Relaxed structures: amorphous La59Ti41 oxide

A learned potential made each cell by melting and quenching, and DFT then relaxed it at 0 K.

A cell of the glass, with its volume free (La22O63Ti15), relaxed in r2SCAN+rVV10:
100
Lattice="11.2761 0 0 0 11.2761 0 0 0 11.2761" pbc="T T T"
O 3.381 4.966 0.221
O 1.322 10.11 0.256
La 6.478 10.536 0.613
O 3.341 2.123 0.749
Ti 5.164 2.347 0.771
La 10.158 5.941 0.805
La 5.543 5.993 0.834
La 10.664 11.244 0.857
O 1.181 6.907 1.236
O 8.974 9.632 1.184
La 8.143 2.957 1.513
O 7.813 5.265 1.625
O 6.743 8.173 1.612
La 1.833 3.548 1.836
O 6.165 1.375 1.906
La 2.407 8.924 1.971
O 4.649 10.01 2.113
O 5.124 3.833 2.344
O 9.156 1.061 2.44
O 10.719 4.274 2.46
Ti 8.341 8.717 2.566
O 4.369 7.318 2.778
O 9.492 7.266 2.773
O 0.306 9.974 3.028
O 0.867 1.623 3.114
Ti 5.56 8.723 3.148
O 7.098 10.334 3.06
O 2.795 4.901 3.825
Ti 8.621 0.071 3.859
O 8.186 3.275 3.941
La 7.755 5.759 3.851
O 2.711 10.745 3.898
La 4.991 0.442 4.018
Ti 4.525 3.837 4.024
Ti 0.982 0.032 4.06
O 3.445 2.352 4.11
O 2.061 7.769 4.1
O 7.031 7.869 4.08
La 10.594 3.012 4.314
Ti 3.46 6.532 4.273
O 9.115 9.553 4.276
O 5.213 5.538 4.645
La 10.996 8.027 4.621
O 10.222 0.617 4.737
O 5.106 9.359 4.813
O 7.445 0.786 5.125
O 5.687 2.892 5.258
Ti 7.506 2.699 5.5
O 9.063 7.082 5.599
O 1.119 10.998 5.982
O 7.611 4.771 6.106
O 3.501 6.932 6.078
La 7.497 8.929 6.112
La 3.004 9.378 6.125
O 10.637 5.02 6.242
O 4.283 0.209 6.357
La 2.763 2.039 6.447
O 0.447 2.506 6.388
O 9.058 2.615 6.528
O 0.636 7.961 6.798
Ti 8.899 5.754 6.902
La 10.345 0.471 7.01
La 5.381 5.75 7.119
O 3.386 4.179 7.16
La 1.77 5.963 7.478
Ti 10.699 3.585 7.552
O 9.184 9.74 7.591
O 7.632 7.049 7.72
O 5.122 8.803 7.854
O 7.681 0.759 8.237
O 5.916 3.84 8.372
O 9.295 4.747 8.411
La 5.377 11.254 8.372
O 2.518 9.218 8.629
O 3.297 1.512 8.683
O 0.831 3.983 8.681
O 10.249 2.246 8.841
O 3.781 6.408 8.869
La 0.035 8.715 8.956
La 7.831 2.996 9.266
Ti 3.972 8.37 9.316
La 3.924 3.694 9.443
Ti 8.612 10.962 9.422
Ti 7.765 7.759 9.468
O 1.089 6.775 9.618
O 7.375 9.614 9.746
O 10.444 10.812 9.657
O 9.405 7.456 10.097
O 6.477 6.836 10.203
O 4.565 9.93 10.25
Ti 11.207 3.221 10.313
La 2.777 0.299 10.607
O 5.332 1.18 10.591
O 8.321 0.771 10.873
O 9.542 3.653 11.03
Ti 2.148 6.359 11.084
O 0.698 1.872 11.212
O 6.193 3.636 11.188
O 0.778 4.603 11.233
O 3.45 7.688 11.199

A cell of the glass, with its volume free (La22O63Ti15), relaxed in r2SCAN+rVV10:
100
Lattice="11.3189 0 0 0 11.3189 0 0 0 11.3189" pbc="T T T"
O 4.771 9.348 0.026
La 4.145 4.017 0.093
La 11.233 4.882 0.182
O 9.415 3.438 0.274
O 7.486 8.347 0.279
O 8.035 5.71 0.414
Ti 9.569 8.255 0.387
O 10.162 9.876 0.437
Ti 1.52 2.083 0.496
O 1.936 4.026 0.689
O 2.997 7.152 0.795
O 11.144 7.265 0.846
O 2.134 0.356 1.007
O 7.088 10.82 1.111
O 6.992 3.122 1.295
La 1.474 9.287 1.362
La 4.854 0.297 1.71
O 9.374 0.886 1.659
O 0.471 2.31 1.978
O 5.218 5.099 2.077
La 6.92 6.824 2.181
O 9.169 7.925 2.262
O 4.53 2.468 2.419
La 9.39 2.84 2.698
O 10.739 5.126 2.674
Ti 6.013 3.588 2.774
Ti 10.786 6.894 2.787
O 3.343 10.204 2.765
La 3.135 5.987 3.014
La 8.9 10.481 2.954
O 0.125 10.235 3.16
O 1.193 7.493 3.251
La 1.396 0.803 3.52
O 7.546 4.322 3.736
O 4.867 7.495 3.819
O 6.202 10.785 3.756
O 2.359 4.141 3.945
O 8.251 1.092 4.272
O 7.411 7.161 4.423
O 10.856 1.938 4.495
O 6.055 2.552 4.56
O 10.25 7.149 4.553
La 4.338 9.647 4.727
O 5.144 5.079 4.779
Ti 6.587 0.758 4.996
La 0.413 3.989 5.181
La 0.272 8.975 5.246
Ti 5.735 6.745 5.322
O 4.489 0.64 5.515
La 3.863 3.174 5.451
O 2.189 10.405 5.453
Ti 7.039 3.907 5.647
Ti 8.803 6.493 5.557
O 9.651 10.104 5.584
O 9.534 4.832 5.726
O 1.994 1.77 5.913
La 9.713 1.083 6.319
O 6.132 8.577 6.305
O 7.06 5.653 6.436
O 8.075 2.84 6.632
O 7.186 0.187 6.65
Ti 2.942 0.387 6.653
O 2.03 4.621 6.765
O 4.324 6.943 6.755
O 5.635 3.485 7.024
O 9.17 7.273 7.078
O 10.982 2.833 7.313
O 0.768 8.493 7.569
La 8.293 9.398 7.577
O 4.14 10.005 7.617
Ti 4.984 8.439 7.77
O 3.769 1.445 8.026
La 9.51 4.422 8.082
O 1.6 11.306 8.095
La 1.914 6.404 8.222
La 5.429 5.27 8.436
La 6.306 1.61 8.539
La 1.73 2.904 8.532
O 10.219 10.712 8.519
Ti 0.538 9.927 8.663
O 6.486 8.049 8.948
O 0.242 5.04 9.189
O 3.738 7.69 9.18
O 3.319 4.781 9.287
O 7.68 5.271 9.354
O 8.301 2.575 9.527
O 7.729 10.736 9.58
O 9.245 7.595 9.942
La 3.281 11.154 9.875
O 5.963 3.487 10.076
Ti 7.561 6.94 10.233
O 1.383 9.616 10.246
O 0.349 2.057 10.43
O 5.465 0.318 10.501
O 3.081 2.076 10.635
La 9.571 0.861 10.724
Ti 7.706 3.874 10.917
O 5.567 6.395 10.914
Ti 4.252 7.644 10.931
Ti 6.617 10.134 10.889

A cell of the glass, with its volume free (La22O65Ti16), relaxed in r2SCAN+rVV10:
103
Lattice="11.408 0 0 0 11.408 0 0 0 11.408" pbc="T T T"
O 3.419 1.945 0.308
La 4.806 4.032 0.324
Ti 8.398 5.268 0.286
O 6.963 9.299 0.434
O 2.441 4.782 0.536
O 8.358 0.218 0.731
O 11.3 0.704 0.83
O 7.248 3.72 0.851
La 1.207 2.715 0.988
O 1.587 7.365 1.026
Ti 2.261 9.143 1.14
O 5.091 11.4 1.067
O 4.366 7.94 1.183
O 6.805 6.435 1.29
La 10.54 7.734 1.312
Ti 9.964 10.998 1.321
O 0.531 9.715 1.585
O 9.455 5.546 1.869
Ti 4.153 1.208 2.092
O 5.093 2.699 2.27
Ti 5.43 7.115 2.342
O 10.118 3.044 2.355
O 4.758 5.32 2.391
La 6.738 10.625 2.396
O 9.354 9.505 2.582
La 2.499 6.026 2.733
O 2.917 9.882 2.669
O 2.415 1.525 2.775
O 1.059 4.177 2.821
La 6.822 4.157 3.117
Ti 10.776 4.869 3.094
O 9.851 0.42 3.16
O 6.515 8.457 3.28
O 0.096 6.558 3.47
La 1.007 11.175 3.457
O 4.983 0.449 3.701
Ti 9.84 2.207 3.854
O 4.222 7.267 3.944
Ti 9.266 10.129 4.396
O 0.195 1.959 4.503
O 8.101 2.581 4.477
O 7.202 6.006 4.649
O 10.235 4.326 4.694
O 7.657 10.811 4.652
La 2.888 2.931 4.75
Ti 7.263 7.798 4.809
O 1.252 9.136 4.917
O 5.333 3.66 4.98
La 3.758 9.202 5.004
O 2.495 5.122 5.086
O 8.923 8.457 5.238
O 10.627 10.824 5.45
O 2.026 0.592 5.601
La 6.17 1.444 5.558
La 0.787 6.483 5.91
La 4.773 5.839 6.026
O 6.003 8.224 6.028
Ti 0.344 1.623 6.33
La 8.555 4.518 6.359
Ti 0.649 9.903 6.468
O 2.991 7.362 6.639
O 4.875 10.954 6.571
O 3.967 2.058 6.734
O 10.067 2.188 6.808
Ti 3.299 0.369 7.021
O 1.291 2.961 7.031
O 2.403 10.031 7.116
O 7.739 0.605 7.178
O 6.846 5.695 7.432
O 0.297 8.417 7.394
O 10.316 5.696 7.466
O 0.198 0.171 7.613
La 6.821 9.849 7.644
Ti 9.454 0.442 7.753
O 4.539 4.647 8.083
O 9.372 10.082 8.141
O 7.795 3.394 8.299
Ti 6.303 4.453 8.691
La 2.705 8.367 8.703
O 2.903 0.665 8.8
La 3.003 3.107 8.824
La 10.798 3.627 8.891
La 9.973 7.664 8.907
O 4.883 9.25 9.151
O 9.741 1.209 9.388
O 1.384 4.885 9.39
O 7.723 8.609 9.46
O 5.517 2.75 9.823
O 6.989 11.269 9.791
La 0.581 0.043 9.999
O 0.68 7.441 10.026
O 0.915 2.262 10.055
O 3.506 6.633 10.147
O 6.648 5.326 10.258
La 4.593 11.397 10.314
La 7.802 2.144 10.5
La 5.869 7.569 10.597
O 9.395 4.06 10.72
Ti 1.883 6.096 10.68
Ti 8.05 10.028 10.657
O 2.506 10.027 10.948
O 9.176 6.804 10.983
O 9.923 9.797 11.166

A cell of the glass, with its volume free (La22O63Ti15), relaxed in r2SCAN+rVV10:
100
Lattice="11.2415 0 0 0 11.2415 0 0 0 11.2415" pbc="T T T"
Ti 6.307 3.59 0.099
La 1.852 11.133 0.06
La 10.059 8.845 0.2
O 5.495 1.773 0.495
La 2.873 4.115 0.583
Ti 7.313 6.969 0.615
O 5.461 7.356 0.804
O 3.919 9.857 0.76
O 10.807 10.99 0.834
O 7.791 3.12 1.103
Ti 1.229 7.009 1.185
O 1.303 8.777 1.234
La 9.853 4.515 1.262
O 5.165 4.288 1.406
O 2.307 1.872 1.52
O 7.972 8.477 1.523
O 8.439 0.134 1.812
O 0.812 3.997 1.85
O 8.129 5.992 1.905
La 6.352 10.176 1.896
O 10.213 2.087 2.045
O 2.677 6.107 1.962
La 4.57 2.073 2.597
Ti 0.701 2.219 2.563
O 0.032 6.699 2.624
Ti 10.111 11.136 2.604
O 10.271 9.368 2.831
La 4.818 6.034 3.1
O 0.773 0.334 3.305
O 6.196 0.673 3.306
La 7.926 2.28 3.413
O 3.392 3.98 3.545
O 4.832 8.825 3.546
La 8.915 7.558 3.672
La 1.394 5.183 3.945
La 1.19 9.117 4.044
O 5.951 3.652 4.113
O 0.587 2.886 4.277
O 7.497 9.448 4.272
O 9.28 0.42 4.419
O 8.934 4.126 4.375
O 6.611 7.035 4.506
O 2.658 7.105 4.611
O 4.164 1.586 4.858
Ti 5.815 8.698 4.961
O 10.693 8.297 5.208
Ti 4.248 3.634 5.266
Ti 7.942 10.883 5.447
La 1.835 1.252 5.536
O 4.572 5.453 5.527
La 7.037 5.06 5.819
O 5.894 10.442 5.944
O 7.301 1.396 6.019
O 0.561 5.672 6.11
O 2.671 3.471 6.151
La 10.333 3.679 6.172
O 9.161 6.211 6.172
O 1.425 10.351 6.168
Ti 5.284 0.968 6.271
Ti 3.314 6.827 6.333
Ti 10.682 7.063 6.52
O 4.612 8.115 6.457
O 5.316 2.936 6.827
O 8.666 10.119 6.886
O 3.657 0.714 7.129
O 2.03 7.755 7.279
O 0.489 2.012 7.473
O 8.147 3.762 7.468
Ti 7.524 2.075 7.937
O 3.359 5.583 7.897
O 6.914 6.442 7.899
La 3.176 9.777 7.897
La 10.855 10.879 8.06
O 6.131 0.589 8.213
O 10.82 4.517 8.287
O 10.499 7.425 8.313
O 9.073 1.394 8.367
La 3.398 2.882 8.351
La 7.335 9.436 8.781
La 8.826 5.636 8.962
La 1.277 6.219 8.957
La 5.174 6.105 9.21
Ti 0.069 2.92 9.26
O 1.404 9.945 9.35
O 4.776 8.571 9.556
O 9.29 10.185 9.747
O 3.779 0.758 9.826
O 6.92 2.402 9.754
O 1.64 3.73 9.814
O 0.145 1.216 9.969
Ti 5.586 0.873 10.087
O 4.615 3.955 10.075
O 8.173 7.609 10.343
O 9.933 3.458 10.449
O 7.049 5.266 10.705
O 6.588 10.705 10.659
O 2.772 6.955 10.767
La 9.064 1.195 10.976
O 11.211 6.461 11.145
Ti 4.052 8.288 11.199

A cell of the glass, with its volume free (La22O63Ti15), relaxed in r2SCAN+rVV10:
100
Lattice="11.2757 0 0 0 11.2757 0 0 0 11.2757" pbc="T T T"
O 5.127 1.129 0.062
O 2.067 5.644 0.102
La 4.371 6.72 0.127
Ti 6.919 9.087 0.106
O 1.105 10.603 0.125
O 2.503 2.845 0.424
Ti 0.031 6.104 0.384
O 5.004 4.102 0.544
O 9.521 5.883 0.788
O 7.379 3.233 0.9
Ti 9.266 3.839 0.925
O 0.07 4.059 0.972
La 0.592 1.342 1.121
Ti 4.111 2.225 1.142
O 3.53 8.971 1.094
O 6.355 7.018 1.384
O 9.652 10.524 1.41
La 7.564 0.861 1.455
O 9.689 2.088 1.461
La 1.363 8.8 1.697
O 3.167 0.73 1.929
O 6.566 9.664 1.88
O 0.539 6.643 2.108
La 2.044 4.634 2.479
O 8.9 4.236 2.72
La 6.11 4.295 2.812
O 6.095 1.768 2.92
O 3.777 3.01 2.896
Ti 6.872 7.801 2.892
O 4.019 5.758 3.013
La 4.422 10.12 3.102
Ti 9.599 10.146 3.167
La 9.756 6.356 3.337
O 8.62 8.52 3.253
O 0.135 10.043 3.347
O 1.074 2.158 3.352
O 8.759 0.36 3.802
O 2.658 8.45 3.824
Ti 2.745 1.68 3.871
O 7.3 6.227 3.884
La 10.083 2.79 4.14
O 5.629 8.275 4.129
O 0.392 4.665 4.214
O 2.686 11.192 4.512
O 6.897 3.897 5.024
La 3.924 6.82 5.036
O 11.239 7.202 5.067
O 5.504 10.791 5.086
La 6.814 1.505 5.214
La 1.236 9.337 5.327
O 3.15 2.325 5.509
O 9.514 4.794 5.479
O 9.88 9.486 5.711
Ti 7.803 5.341 5.756
Ti 0.325 5.606 5.82
O 8.505 7.171 5.997
La 7.139 9.116 5.97
O 9.001 2.174 6.069
O 2.056 5.733 6.369
La 3.828 0.032 6.642
O 5.191 5.358 6.598
Ti 10.105 7.95 6.84
O 3.628 8.699 6.789
La 9.754 0.204 7.008
O 7.518 11.046 7.029
O 5.365 1.674 7.078
O 0.222 2.177 7.244
La 3.904 3.462 7.445
O 0.595 8.428 7.359
O 10.696 6.055 7.462
O 7.682 5.221 7.661
O 6.162 7.772 7.722
Ti 5.887 6.041 8.143
La 9.571 3.448 8.158
O 9.314 8.581 8.36
Ti 4.426 8.554 8.46
O 2.803 1.166 8.584
O 4.837 10.358 8.6
Ti 1.003 1.404 8.662
La 1.576 6.759 8.676
O 0.177 11.087 8.66
O 8.87 1.426 8.867
O 4.185 6.45 8.867
La 6.61 0.865 8.973
O 2.234 4.132 8.953
O 5.884 3.26 9.202
O 2.925 8.592 9.539
La 8.864 6.483 9.667
O 11.241 5.201 9.901
O 0.357 2.354 10.125
O 6.475 5.837 10.054
O 8.583 4.131 10.298
O 5.497 8.594 10.38
La 10.124 9.874 10.352
Ti 1.377 3.973 10.48
Ti 6.531 4.064 10.633
La 3.422 10.628 10.656
O 7.523 10.68 10.714
O 0.044 7.76 10.826
O 8.462 8.236 11.054

A cell of the glass, with its volume free (La22O63Ti15), relaxed in r2SCAN+rVV10:
100
Lattice="11.2726 0 0 0 11.2726 0 0 0 11.2726" pbc="T T T"
O 6.948 5.816 0.225
La 7.189 2.15 0.309
La 10.496 8.331 0.334
La 2.547 6.418 0.368
Ti 8.812 5.419 0.534
La 3.107 2.483 0.605
Ti 3.336 10.023 0.601
O 1.287 10.212 0.662
Ti 6.78 10.066 0.824
O 10.169 4.067 1.008
O 3.137 8.388 1.392
O 6.365 8.271 1.53
O 4.861 10.665 1.506
O 0.631 6.905 1.556
O 2.417 4.497 1.858
O 7.9 10.853 1.918
O 4.73 5.9 2.011
Ti 6.512 6.287 2.04
O 8.87 6.618 1.958
O 10.445 1.338 2.151
O 2.142 1.572 2.466
O 7.248 4.515 2.552
O 10.603 8.976 2.608
O 7.371 1.938 2.667
La 0.438 3.408 2.743
La 0.857 10.906 2.921
Ti 9.078 1.309 3.264
O 4.768 3.144 3.265
Ti 3.544 4.608 3.324
Ti 0.205 7.34 3.312
La 4.415 8.239 3.344
La 8.272 8.988 3.455
La 4.725 0.479 3.676
Ti 6.549 3.258 3.779
O 6.761 6.941 3.813
O 3.007 10.245 3.76
O 0.095 5.52 3.86
O 6.152 9.957 4.078
O 9.608 2.825 4.21
O 1.555 7.874 4.337
O 9.542 11.178 4.328
La 8.915 5.394 4.381
O 3.712 6.007 4.417
O 2.308 3.793 4.476
O 9.958 7.551 4.67
O 6.474 1.723 5.095
O 6.801 4.304 5.229
O 0.694 0.341 5.448
O 4.571 8.255 5.663
La 1.693 5.807 5.919
Ti 10.439 10.754 6.044
O 4.071 0.312 6.101
La 5.627 6.204 6.099
O 8.714 9.555 6.088
La 2.511 9.719 6.062
O 10.125 4.872 6.333
La 3.217 2.542 6.377
O 8.105 6.796 6.382
Ti 9.512 7.926 6.41
La 6.199 9.808 6.415
La 10.479 2.708 6.545
O 11.265 9.218 6.621
Ti 6.774 2.094 6.886
O 3.881 4.809 6.965
O 1.325 3.766 7.244
O 8.241 2.979 7.413
O 10.073 0.479 7.48
O 2.131 7.626 7.503
O 6.822 0.471 7.724
O 5.226 2.554 7.746
O 10.435 7.203 7.911
O 4.365 9.385 7.953
La 8.862 5.269 8.327
O 6.526 5.833 8.444
O 7.232 8.922 8.376
Ti 0.483 8.418 8.505
O 1.884 9.91 8.591
O 2.388 1.874 8.655
Ti 3.239 8.384 8.912
O 10.73 3.568 9.006
La 4.631 0.396 9.124
Ti 1.412 3.374 9.092
La 4.825 4.493 9.128
La 8.488 10.677 9.148
O 10.63 9.564 9.505
O 4.072 6.874 9.643
La 0.831 0.159 10.015
O 2.553 4.402 10.048
O 1.298 7.72 10.005
La 6.388 7.674 10.015
O 4.193 9.392 10.413
O 8.442 3.827 10.494
O 9.495 6.397 10.502
O 6.563 0.058 10.645
O 9.485 1.309 10.592
O 5.148 2.619 10.701
Ti 10.18 2.96 10.699
O 0.815 2.492 10.847
O 3.08 0.44 10.858
O 8.094 9.197 11.059
